Relaxed structures: amorphous Hf81Al13Si6 oxynitride with 35% N

A learned potential made each cell by melting and quenching, and DFT then relaxed it at 0 K.

A cell of the glass, with its volume free (Al5Hf30N21O40Si2), relaxed in r2SCAN+rVV10:
98
Lattice="10.5722 0 0 0 10.5722 0 0 0 10.5722" pbc="T T T"
N 7.181 6.846 0.054
N 4.534 9.709 0.215
Hf 0.276 6.65 0.354
O 1.434 10.533 0.505
Hf 9.552 3.224 0.61
O 6.211 1.787 0.674
N 9.057 1.134 0.78
O 3.468 1.88 0.756
N 3.811 7.093 0.927
N 7.736 4.358 1.015
O 4.75 4.049 1.226
Si 3.22 3.434 1.342
Hf 5.594 8.02 1.252
O 1.38 8.222 1.324
Si 7.695 5.999 1.43
Hf 4.391 0.254 1.941
O 9.223 6.485 1.955
O 1.168 5.871 2.052
Hf 6.384 3.264 2.181
O 9.413 9.266 2.172
O 10.461 3.483 2.377
Hf 0.764 9.926 2.354
N 6.72 6.737 2.636
N 6.535 9.708 2.564
Hf 8.336 0.485 2.662
Hf 2.613 7.164 2.824
O 3.875 9.007 2.817
O 2.47 0.54 2.939
O 5.01 1.913 2.852
O 2.698 3.299 2.882
Hf 8.383 7.994 3.322
O 10.327 0.856 3.399
O 7.663 2.216 3.496
Hf 10.454 5.226 3.585
O 3.972 5.984 3.557
Hf 1.153 2.239 3.747
N 1.428 8.776 3.9
O 5.832 4.067 3.973
Hf 5.685 6.231 4.428
N 8.605 4.927 4.525
O 9.767 7.172 4.506
O 8.341 9.918 4.476
Hf 4.221 2.454 4.568
O 1.509 6.262 4.613
Hf 6.171 9.507 4.723
Hf 2.964 9.875 4.751
O 0.669 3.826 4.899
N 4.787 0.414 4.952
O 7.296 7.638 5.092
N 4.7 8.102 5.227
N 2.347 1.401 5.302
Hf 7.5 3.485 5.287
Al 0.662 7.844 5.299
O 3.35 3.946 5.68
O 8.877 2.018 6.045
O 5.601 2.654 6.159
N 6.369 5.347 6.242
Hf 8.494 6.259 6.169
Hf 1.783 5.089 6.263
O 2.073 8.363 6.414
Hf 8.929 10.565 6.414
O 10.089 8.906 6.492
O 6.91 10.319 6.561
O 0.128 6.375 6.803
Hf 5.186 0.758 7.04
Al 2.038 1.915 6.998
Hf 4.838 4.411 7.134
Hf 3.916 7.808 7.06
O 8.536 4.351 7.291
O 0.569 1.094 7.515
N 3.322 5.804 7.518
O 1.078 3.583 7.581
Hf 9.635 2.681 7.847
N 4.237 9.753 7.753
O 8.03 6.801 8.141
Hf 0.568 7.958 8.131
N 3.36 2.332 8.272
N 8.94 0.62 8.413
O 6.006 1.459 8.735
O 1.585 9.599 8.756
O 4.85 7.548 8.991
N 5.524 4.471 9.123
Al 1.899 3.205 9.198
Hf 7.556 5.013 9.248
Al 5.269 9.274 9.169
O 8.271 2.974 9.412
Hf 0.167 0.259 9.488
N 1.828 7.002 9.522
Al 8.104 7.979 9.485
O 7.016 9.422 9.552
N 9.892 8.331 9.733
O 0.379 2.396 9.754
Hf 3.688 5.919 9.817
Hf 7.59 0.879 9.908
Hf 4.786 2.633 9.85
O 9.876 5.056 10.111
Hf 2.602 8.857 10.417
N 2.591 4.203 10.518

A cell of the glass, with its volume free (Al5Hf32N23O41Si2), relaxed in r2SCAN+rVV10:
103
Lattice="10.7078 0 0 0 10.7078 0 0 0 10.7078" pbc="T T T"
N 8.149 4.391 0.179
Hf 2.934 9.484 0.205
N 0.035 5.253 0.421
Hf 1.615 6.401 0.396
N 4.321 0.482 0.488
N 2.46 2.606 0.58
O 10.214 2.567 0.629
Hf 8.959 6.487 0.659
N 9.925 10.223 0.663
Hf 5.995 7.655 0.841
Hf 3.985 4.434 1.112
O 1.68 0.028 1.321
Hf 8.304 0.616 1.329
O 1.76 8.186 1.502
O 4.217 8.564 1.457
Si 5.481 0.06 1.674
N 6.732 9.606 1.729
Hf 0.76 3.839 1.831
O 6.409 1.447 1.94
N 4.884 6.082 1.859
Al 8.377 3.846 1.98
N 7.442 6.801 2.015
N 2.275 5.328 2.118
Hf 2.954 1.49 2.191
O 9.809 7.687 2.28
Hf 0.225 9.436 2.282
O 8.68 2.237 2.907
N 4.238 3.135 2.856
O 6.857 4.076 2.881
N 9.804 4.645 2.991
Hf 3.38 7.231 3.016
O 4.508 0.097 3.056
O 9.035 10.437 3.103
Al 5.941 2.609 3.208
Hf 7.875 8.621 3.209
N 1.573 2.642 3.339
Hf 6.274 5.984 3.524
O 5.573 7.912 3.783
O 1.329 10.316 3.815
O 1.388 7.247 3.857
Hf 10.144 6.624 4.101
Al 9.498 3.44 4.382
Hf 3.083 3.879 4.405
O 3.943 5.819 4.542
O 8.126 6.955 4.478
O 3.313 8.693 4.595
Hf 8.113 0.909 4.696
O 6.104 1.617 4.713
Hf 5.09 9.731 4.75
N 10.052 8.655 4.798
Hf 1.319 1.264 4.867
N 7.179 9.71 4.874
O 3.16 1.892 5.31
O 10.265 2.065 5.258
Hf 1.393 8.723 5.339
O 8.064 3.089 5.39
O 6.353 5.274 5.453
O 9.935 4.894 5.631
O 4.338 3.868 6.097
O 1.658 4.167 6.187
O 0.692 6.833 6.217
Hf 8.572 8.748 6.219
Al 4.774 5.631 6.258
O 8.821 0.254 6.412
O 1.288 0.065 6.494
Hf 4.972 1.993 6.505
Hf 7.907 4.742 6.632
Si 0.522 5.255 6.616
N 4.685 10.63 6.618
O 5.33 7.336 6.903
O 8.348 6.748 7.086
O 2.25 8.578 7.287
Hf 9.872 1.76 7.479
O 3.386 5.75 7.525
Hf 2.893 0.061 7.726
O 9.947 8.791 7.797
O 6.306 1.843 8.045
O 7.265 9.162 7.966
N 8.705 3.364 8.161
N 6.482 4.994 8.156
Hf 3.845 7.582 8.233
N 3.527 2.044 8.318
Hf 2.444 3.939 8.312
N 0.451 5.395 8.298
Hf 0.633 7.545 8.356
Hf 6.846 7.025 8.452
N 0.736 2.667 8.706
Hf 6.098 10.614 8.684
N 9.876 0.505 8.945
O 4.261 9.58 9.028
Hf 6.938 3.514 9.388
O 1.914 10.535 9.465
Hf 10.083 3.988 9.621
Hf 8.982 9.486 9.608
O 5.154 7.163 9.699
O 2.327 7.752 9.671
O 2.843 5.029 10.066
N 7.404 0.184 10.18
Al 3.891 1.998 10.181
N 7.769 7.628 10.174
O 10.473 7.662 10.168
Hf 0.535 1.074 10.311
O 5.137 3.262 10.473

A cell of the glass, with its volume free (Al5Hf30N21O40Si2), relaxed in r2SCAN+rVV10:
98
Lattice="10.7857 0 0 0 10.7857 0 0 0 10.7857" pbc="T T T"
O 1.318 6.959 0.136
O 0.698 2.196 0.19
O 3.496 2.546 0.224
Hf 10.387 5.793 0.204
O 7.373 8.411 0.372
O 4.711 6.426 0.459
N 0.563 9.835 0.464
N 5.294 10.538 0.461
O 8.22 2.185 0.844
N 6.422 4.291 0.943
O 1.336 4.57 0.866
O 3.071 8.39 1.129
Hf 7.168 0.457 1.34
N 9.784 7.476 1.379
N 9.645 4.472 1.721
Hf 1.07 8.331 1.703
O 7.018 6.581 1.945
N 8.92 10.148 1.866
Hf 0.369 2.995 1.985
Hf 4.561 9.363 2.057
Hf 4.194 2.37 2.177
Hf 5.198 5.62 2.173
Hf 7.7 3.482 2.339
Hf 7.988 8.269 2.433
O 3.661 0.193 2.655
N 6.274 1.849 2.706
O 6.455 9.591 2.734
O 2.104 2.255 2.791
O 10.087 1.603 2.865
N 3.967 4.224 3.027
Si 9.927 10.78 3.158
Hf 9.856 5.672 3.329
O 0.727 7.074 3.335
O 4.766 7.307 3.293
N 0.671 9.944 3.429
N 8.169 4.642 4.021
N 0.652 4.497 4.222
O 8.8 7.479 4.189
Hf 2.453 0.231 4.31
O 4.044 1.92 4.411
Hf 2.538 3.484 4.396
Al 5.801 1.601 4.461
O 2.933 8.901 4.462
O 9.007 10.683 4.492
Hf 0.967 8.348 4.865
Hf 4.017 7.173 5.138
O 1.591 1.77 5.32
O 6.244 0.293 5.508
O 6.426 2.811 5.573
O 2.147 6.726 5.7
Si 8.701 7.534 5.839
Al 7.895 10.56 5.784
Hf 7.746 4.324 5.955
O 4.849 5.536 6.047
Hf 0.758 5.196 6.124
O 3.361 0.065 6.194
O 2.402 4.025 6.449
N 10.348 7.235 6.409
O 8.134 8.939 6.352
O 1.015 9.697 6.358
N 7.703 6.346 6.588
O 4.952 8.107 6.653
N 9.662 4.293 6.825
O 8.088 0.837 7.209
Hf 2.484 1.666 7.161
Hf 6.145 1.687 7.388
Al 6.224 7.093 7.472
Hf 3.708 9.557 7.739
O 6.634 3.802 7.847
Hf 4.576 4.534 7.752
N 4.172 2.494 7.912
Hf 0.354 8.715 7.924
Hf 9.239 6.027 8.216
N 5.371 10.641 8.202
Al 10.323 3.361 8.266
O 1.015 2.373 8.419
O 2.184 8.122 8.463
O 5.592 5.984 8.747
Al 8.838 0.712 8.765
O 7.156 7.863 8.785
N 10.277 10.373 8.839
N 2.68 0.252 8.865
O 9.145 2.413 9.118
N 0.22 4.892 9.074
O 3.156 5.174 9.204
O 9.998 7.597 9.3
O 4.517 8.454 9.43
N 6.313 1.87 9.543
Hf 6.252 9.512 9.613
Hf 4.443 1.196 9.785
Hf 0.963 0.494 9.946
N 8.366 5.395 9.919
Hf 1.863 3.787 9.964
Hf 7.479 3.355 10.079
Hf 3.136 7.132 10.111
O 8.004 10.617 10.076
Hf 6.752 6.503 10.517
Hf 9.49 9.183 10.708

A cell of the glass, with its volume free (Al4Hf31N22O41Si3), relaxed in r2SCAN+rVV10:
101
Lattice="10.9758 0 0 0 10.9758 0 0 0 10.9758" pbc="T T T"
N 3.4 2.767 0.325
O 0.743 0.87 0.718
O 9.008 2.776 0.798
O 10.269 8.85 0.791
Hf 8.182 6.21 0.873
N 6.475 1.453 1.064
O 9.986 5.306 1.135
Al 8.459 9.263 1.064
O 1.251 6.994 1.636
N 5.049 7.044 1.574
Al 3.087 6.853 1.714
Hf 2.547 0.236 1.768
N 8.823 0.177 1.82
N 6.992 4.874 1.751
Hf 0.943 4.963 1.914
N 6.769 9.58 1.931
Hf 10.236 1.575 2.01
Al 3.545 3.228 2.147
Si 7.143 0.215 2.197
N 3.065 5.03 2.308
O 8.773 7.61 2.344
Hf 7.176 3.001 2.387
O 0.706 3.06 2.457
Hf 10.722 7.924 2.526
O 4.214 10.397 2.547
Hf 5.318 5.432 2.756
O 1.443 9.863 2.78
O 5.173 3.303 2.933
Hf 5.346 8.596 2.946
O 3.203 8.025 3.112
N 3.003 1.706 3.201
O 9.025 2.802 3.373
O 10.702 5.903 3.518
N 6.901 1.064 3.722
O 10.771 1.033 3.95
Si 2.166 8.951 3.983
Hf 4.897 0.665 4.162
O 5.756 6.76 4.159
Hf 1.318 2.259 4.325
O 0.795 8.106 4.388
Hf 9.47 4.427 4.644
O 7.444 4.529 4.551
O 5.485 9.675 4.743
Hf 8.779 1.159 4.903
N 0.892 4.165 4.971
O 2.903 9.64 5.218
Hf 0.927 6.179 5.309
O 9.036 10.234 5.269
O 2.857 6.486 5.39
Hf 6.406 5.653 5.9
N 9.777 2.862 6.01
N 4.785 1.185 6.098
O 7.845 7.022 6.118
O 10.053 5.782 6.192
O 1.786 2.099 6.331
Hf 8.043 8.962 6.414
Hf 4.536 9.147 6.512
O 7.743 1.39 6.682
N 4.778 4.345 6.795
O 5.104 7.189 6.762
Hf 3.685 2.541 7.044
Hf 0.547 3.629 6.987
Hf 3.506 5.971 7.158
N 6.43 9.768 7.321
O 1.446 5.455 7.355
N 7.47 4.731 7.522
Hf 6.096 0.832 7.718
Hf 8.593 2.93 7.805
Hf 8.994 6.223 7.958
O 3.714 10.222 7.976
N 8.768 8.365 8.201
O 10.112 4.348 8.335
O 2.847 7.542 8.257
N 4.625 2.171 8.738
Hf 5.862 4.103 8.752
O 0.309 10.454 8.755
O 1.808 2.657 8.89
N 7.111 2.467 9.171
O 3.243 4.806 9.152
O 10.637 6.86 9.179
N 9.883 2.064 9.426
Hf 7.023 9.166 9.384
Hf 1.606 6.522 9.575
Hf 3.301 9.151 9.575
O 6.201 0.085 9.683
Hf 0.627 1.112 9.669
Hf 10.315 8.938 9.672
N 5.151 8.456 9.802
O 8.549 5.408 9.974
Si 2.505 3.673 10.117
O 5.767 5.531 10.054
O 1.375 8.497 10.116
N 8.674 10.255 10.23
Hf 10.01 4.105 10.41
Hf 8.112 1.191 10.539
Hf 4.852 1.346 10.616
N 1.128 4.545 10.735
Al 4.982 6.925 10.716
O 3.17 6.926 10.885
O 7.775 7.92 10.891
O 3.368 10.883 10.865

A cell of the glass, with its volume free (Al6Hf30N22O40Si2), relaxed in r2SCAN+rVV10:
100
Lattice="10.7059 0 0 0 10.7059 0 0 0 10.7059" pbc="T T T"
O 9.807 9.176 0.114
O 2.362 0.017 0.227
O 2.584 2.92 0.319
Hf 5.665 6.357 0.283
O 5.105 1.848 0.399
Hf 9.15 2.197 0.395
Hf 3.566 9.036 0.429
O 7.594 6.754 0.663
Al 1.414 6.693 0.879
Hf 6.183 0.114 1.203
N 8.403 3.999 1.248
N 10.304 6.274 1.209
Hf 0.421 10.546 1.152
O 2.647 5.442 1.51
O 4.871 7.864 1.463
Hf 8.986 7.991 1.5
Hf 5.715 3.418 1.664
Si 2.507 3.747 1.742
N 2.244 8.015 1.923
N 9.99 1.264 1.971
O 7.521 9.507 1.981
N 5.438 5.515 2.134
O 4.375 10.446 2.091
O 6.771 1.644 2.43
N 0.977 3.614 2.474
Hf 9.896 4.601 2.49
N 3.891 3.076 2.636
O 10.244 9.091 2.667
Hf 3.759 6.825 2.915
N 1.651 0.181 2.995
O 8.137 7.441 3.44
Hf 3.515 0.915 3.535
Hf 0.432 1.905 3.58
O 6.454 3.794 3.604
Hf 1.317 8.878 3.59
Hf 6.702 5.791 3.682
Hf 7.688 9.415 4.045
O 9.465 3.033 4.098
O 8.838 5.312 4.093
O 5.375 7.199 4.183
Hf 7.422 2.126 4.411
O 0.243 6.933 4.4
O 2.427 2.457 4.54
O 3.189 5.404 4.506
O 5.864 9.674 4.531
O 2.838 7.899 4.682
N 8.457 0.379 4.836
Hf 4.314 3.599 4.786
Al 9.226 6.935 4.856
N 5.398 1.809 4.999
O 0.68 9.33 5.446
N 3.225 0.185 5.517
Al 9.386 4.231 5.532
O 5.701 5.1 5.526
O 0.328 1.324 5.57
Hf 1.592 6.091 5.598
O 8.782 8.482 5.701
Hf 5.256 0.013 6.041
O 7.906 3.417 6.138
N 0.371 4.598 6.245
Hf 4.808 7.081 6.165
Hf 9.889 10.407 6.165
O 8.65 5.883 6.352
Hf 2.133 1.769 6.455
Hf 2.372 9.335 6.624
O 3.46 3.36 6.706
N 4.352 8.921 7.051
Hf 6.808 4.811 7.213
N 6.494 7.259 7.157
N 1.837 7.308 7.339
N 6.511 0 7.739
O 4.292 5.728 7.702
N 1.465 0.015 7.772
O 9.547 0.826 7.833
Hf 8.461 7.377 7.794
O 9.964 8.91 8.005
O 1.008 2.5 8.142
O 5.969 3.272 8.204
Hf 0.464 4.519 8.346
Si 0.385 1.047 8.564
Hf 5.734 8.924 8.556
Hf 3.874 3.898 8.739
Al 2.975 6.647 8.731
Al 0.526 7.735 8.654
O 3.84 1.793 8.876
N 10.063 6.335 8.867
O 7.431 5.654 8.979
Hf 5.952 1.39 9.092
N 2.214 5.019 9.163
O 7.649 8.571 9.297
Hf 8.809 10.287 9.362
O 9.782 3.665 9.647
O 4.335 7.493 9.697
O 1.751 7.67 10.02
N 10.502 0.836 10.103
N 5.098 10.142 10.159
N 7.613 0.982 10.364
Hf 8.91 5.378 10.354
O 5.089 4.492 10.455
Al 3.385 1.423 10.572

A cell of the glass, with its volume free (Al5Hf30N21O40Si2), relaxed in r2SCAN+rVV10:
98
Lattice="10.7473 0 0 0 10.7473 0 0 0 10.7473" pbc="T T T"
O 2.805 8.487 0.035
Al 7.433 8.322 0.185
Hf 9.016 0.855 0.315
O 5.42 1.708 0.447
O 10.586 5.757 0.452
Hf 4.306 7.245 0.623
Hf 1.27 9.864 0.694
O 2.434 2.898 0.89
N 2.47 6.069 0.877
N 5.285 5.376 1.185
O 8.098 9.899 1.26
Hf 3.67 1.21 1.361
Hf 6.473 3.245 1.488
O 7.791 7.574 1.809
N 8.053 1.868 1.883
Hf 3.355 4.48 1.852
O 10.522 10.666 1.939
O 2.384 10.595 2.197
Hf 0.72 6.139 2.296
O 0.866 8.177 2.27
O 4.635 2.914 2.515
O 4.878 7.826 2.499
Hf 9.58 8.715 2.456
Hf 6.407 6.422 2.745
Hf 7.035 0.017 2.926
N 4.899 0.118 2.878
N 7.268 4.391 3.12
O 10.246 4.229 3.308
O 9.811 6.818 3.275
N 2.163 5.094 3.47
Hf 1.04 0.469 3.629
Hf 8.757 2.68 3.632
Al 4.668 9.128 3.781
N 2.321 2.064 3.854
Hf 4.274 1.651 4.218
O 6.394 9.248 4.241
N 9.154 9.635 4.209
N 7.343 1.398 4.316
O 5.157 5.489 4.256
O 7.383 6.853 4.494
Hf 1.028 3.525 4.612
Si 6.295 4.311 4.618
N 10.335 1.647 4.7
Hf 9.033 5.602 4.697
O 3.755 8.101 4.944
O 1.863 10.053 4.875
Hf 3.081 6.135 5.109
O 5.358 3.094 5.161
Hf 7.823 8.559 5.489
N 7.707 4.17 5.589
Al 9.655 0.079 5.66
N 4.877 0.493 5.794
O 10.386 4.56 5.806
N 1.489 7.047 6.023
Hf 6.692 1.479 6.145
O 2.143 4.309 6.143
O 9.172 6.93 6.302
Hf 2.087 8.95 6.478
N 8.044 10.663 6.689
O 4.18 5.558 6.756
O 10.744 9.866 6.792
Hf 0.396 5.788 7.19
Si 4.166 0.775 7.27
N 6.867 8.164 7.321
Al 7.816 4.228 7.429
O 2.759 0.053 7.572
O 4.245 2.375 7.61
Hf 5.2 7.011 7.619
O 3.88 8.472 7.625
O 7.11 2.665 7.759
Hf 3.208 4.123 7.976
O 6.699 5.511 8.033
N 9.278 4.87 8.384
Hf 8.358 6.962 8.357
Hf 7.097 10.003 8.387
N 5.22 0.246 8.546
O 1.686 2.947 8.523
O 10.445 7.212 8.551
O 1.873 5.628 8.651
O 1.653 8.791 8.688
Hf 10.421 9.412 8.773
Hf 5.85 2.226 9.294
Hf 3.594 9.729 9.258
O 4.732 4 9.408
N 8.464 8.871 9.415
O 4.808 6.557 9.501
O 7.609 0.876 9.684
N 0.041 0.288 9.99
Al 6.05 5.243 9.961
Hf 1.23 2.039 10.118
Hf 1.287 6.98 10.072
O 7.56 6.47 10.232
Hf 9.15 4.525 10.332
N 2.719 0.471 10.426
N 7.191 3.776 10.415
O 5.676 8.757 10.571
O 10.105 2.763 10.718
O 0.001 8.453 10.73
